Relaxed surfaces of In4AsP3 (P-43m)

Miller indices refer to the conventional cell with roughly a = 6.0 Å. A slab's termination, or an adsorbate's site, needn't be the most stable one. Unless it was free, the lattice is the bulk crystal's, which may come from another functional.

A (100) slab (6 As, 24 In and 18 P atoms), relaxed in r2SCAN+rVV10:
48
Lattice="5.8768 0 0 0 11.7536 0 0 0 31.9703" pbc="T T F"
As 5.14 11.174 6.877
P 3.453 9.518 7.009
In 1.39 10.394 8.408
In 2.299 3.501 8.569
In 4.447 1.229 8.668
In 4.099 7.874 8.783
P 2.908 5.864 9.788
P 0.035 2.971 9.863
P 2.767 0.015 10.122
P 0.14 8.847 10.067
In 4.428 4.471 11.352
In 1.402 1.59 11.549
In 1.549 7.281 11.469
In 4.371 10.278 11.467
P 2.963 3.037 12.947
As 5.824 0.028 13.019
As 0.014 5.859 12.99
P 2.958 8.787 12.987
In 4.339 1.549 14.503
In 1.516 4.403 14.538
In 4.415 7.373 14.515
In 1.489 10.265 14.474
P 2.911 0.025 15.963
P 5.865 2.956 15.985
P 2.966 5.902 16.008
P 0.012 8.833 15.986
In 4.36 10.28 17.432
In 1.462 1.496 17.455
In 4.388 4.388 17.496
In 1.538 7.425 17.468
P 2.919 2.91 18.983
As 0.053 5.905 18.951
P 2.913 8.914 19.023
As 5.863 11.735 18.98
In 4.475 7.466 20.421
In 4.328 1.405 20.502
In 1.506 4.401 20.504
In 1.448 10.347 20.619
P 3.11 5.892 21.848
P 5.737 2.971 21.904
P 5.842 8.848 22.108
P 2.969 11.741 22.183
In 1.778 1.997 23.187
In 1.43 7.106 23.302
In 3.577 9.378 23.401
In 4.487 4.517 23.563
P 2.424 3.641 24.962
As 0.737 5.297 25.093

A (210) slab (8 As, 32 In and 24 P atoms), relaxed in r2SCAN+rVV10 with the first 24 atoms held:
64
Lattice="11.7536 0 0 0 13.1409 0 0 0 24.8527" pbc="T T F"
In 1.493 7.217 10.487
In 7.369 7.217 10.487
As 0 2.628 11.112
As 5.877 2.628 11.112
P 2.938 9.199 11.112
P 8.815 9.199 11.112
In 1.493 11.18 11.738
In 7.369 11.18 11.738
In 4.384 4.631 11.78
In 10.261 4.631 11.78
P 2.938 0 12.426
P 8.815 0 12.426
P 0 6.57 12.426
P 5.877 6.57 12.426
In 1.493 1.961 13.115
In 7.369 1.961 13.115
In 4.384 8.51 13.073
In 10.261 8.51 13.073
P 2.938 3.942 13.74
P 8.815 3.942 13.74
As 0 10.513 13.74
As 5.877 10.513 13.74
In 1.493 5.924 14.366
In 7.369 5.924 14.366
In 3.711 6.915 7.195
In 9.588 6.915 7.195
P 2.301 9.801 7.397
P 8.178 9.801 7.397
As 0.613 8.267 8.14
As 6.489 8.267 8.14
P 3.081 1.203 8.191
P 8.957 1.203 8.191
In 1.799 12.153 8.276
In 7.676 12.153 8.276
In 4.397 9.726 9.087
In 10.274 9.726 9.087
In 1.925 3.093 9.409
In 7.802 3.093 9.409
P 3.079 5.332 9.659
P 8.956 5.332 9.659
P 5.737 11.783 9.808
P 11.614 11.783 9.808
In 4.333 0.643 10.372
In 10.209 0.643 10.372
In 4.405 12.545 14.447
In 10.281 12.545 14.447
P 2.813 7.949 15.038
P 8.69 7.949 15.038
P 0.115 1.281 15.244
P 5.991 1.281 15.244
In 4.81 3.504 15.401
In 10.687 3.504 15.401
In 1.502 10.027 15.836
In 7.379 10.027 15.836
In 4.778 7.597 16.537
In 10.654 7.597 16.537
As 0.235 5.358 16.687
As 6.112 5.358 16.687
P 3.611 11.362 16.674
P 9.488 11.362 16.674
P 5.215 9.969 17.424
P 11.091 9.969 17.424
In 5.652 12.953 17.908
In 11.529 12.953 17.908

A (210) slab (8 As, 32 In and 24 P atoms), relaxed in r2SCAN+rVV10:
64
Lattice="11.7536 0 0 0 13.1409 0 0 0 24.8527" pbc="T T F"
P 2.681 0.919 7.007
As 10.83 6.936 7.344
In 8.48 2.819 7.918
In 2.132 3.083 7.897
P 0.067 11.607 8.079
P 3.09 5.377 8.196
P 6.033 11.89 8.157
In 10.532 9.406 8.284
P 9.172 5.597 8.385
In 4.271 10.376 8.691
In 4.428 0.759 8.763
In 1.18 6.755 9.058
In 10.54 0.364 9.16
As 6.055 2.792 9.407
As 11.695 2.702 9.519
In 7.564 7.03 9.624
P 2.594 9.013 9.806
P 8.625 9.258 9.913
In 4.32 4.586 10.28
In 1.315 11.255 10.317
In 7.198 11.323 10.374
In 10.247 4.666 10.603
P 2.944 0.019 10.898
P 8.767 0.08 10.993
P 5.743 6.505 11.233
P 11.74 6.589 11.31
In 1.401 1.948 11.593
In 7.282 2.105 11.6
In 4.21 8.487 11.785
In 10.116 8.497 11.884
P 2.876 3.903 12.321
As 5.773 10.487 12.417
As 11.65 10.538 12.436
P 8.753 3.982 12.532
In 4.239 12.528 12.969
In 10.087 12.538 13.067
In 1.405 5.779 13.253
In 7.278 5.937 13.26
P 5.863 1.296 13.543
P 11.619 1.38 13.62
P 2.89 7.804 13.859
P 8.821 7.866 13.954
In 4.37 3.219 14.25
In 1.322 9.702 14.478
In 7.192 9.77 14.536
In 10.196 3.299 14.572
P 2.748 11.767 14.94
P 8.471 12.013 15.047
In 1.687 0.855 15.229
As 5.818 5.182 15.334
As 0.178 5.092 15.445
In 4.663 7.52 15.693
In 7.057 1.129 15.794
In 10.304 7.125 16.089
In 10.147 10.65 16.161
P 3.295 2.287 16.468
In 4.655 11.619 16.569
P 8.967 2.507 16.656
P 0.157 9.136 16.696
P 5.944 9.418 16.774
In 2.604 5.065 16.935
In 8.009 4.802 16.955
As 4.953 0.948 17.509
P 8.558 6.965 17.846

A (110) slab (5 As, 20 In and 15 P atoms), relaxed in r2SCAN+rVV10 with the first 16 atoms held:
40
Lattice="5.8768 0 0 0 8.311 0 0 0 33.073" pbc="T T F"
P 0 0 13.436
In 4.384 2.045 13.436
As 0 4.156 13.436
In 4.384 6.266 13.436
In 1.493 0 15.481
P 2.938 2.078 15.514
In 1.493 4.156 15.547
P 2.938 6.233 15.514
As 0 0 17.592
In 4.384 2.111 17.592
P 0 4.156 17.592
In 4.384 6.2 17.592
In 1.493 4.156 19.637
In 1.493 0 19.703
P 2.938 2.078 19.67
P 2.938 6.233 19.67
P 3.144 2.116 6.871
P 3.144 6.195 6.871
In 1.952 0 7.488
In 1.841 4.156 7.528
In 4.364 2.118 9.128
In 4.364 6.193 9.128
As 0.006 0 9.197
P 0.003 4.156 9.245
P 2.973 2.069 11.303
In 1.511 4.156 11.321
P 2.973 6.242 11.303
In 1.482 0 11.365
In 4.401 2.048 21.748
In 4.401 6.263 21.748
P 0.041 0 21.818
As 0.056 4.156 21.822
P 2.948 2.064 23.861
P 2.948 6.247 23.861
In 1.452 0 23.991
In 1.504 4.156 24.038
In 4.815 2.091 25.549
In 4.815 6.22 25.549
P 0.181 4.156 26.23
As 0.233 0 26.352
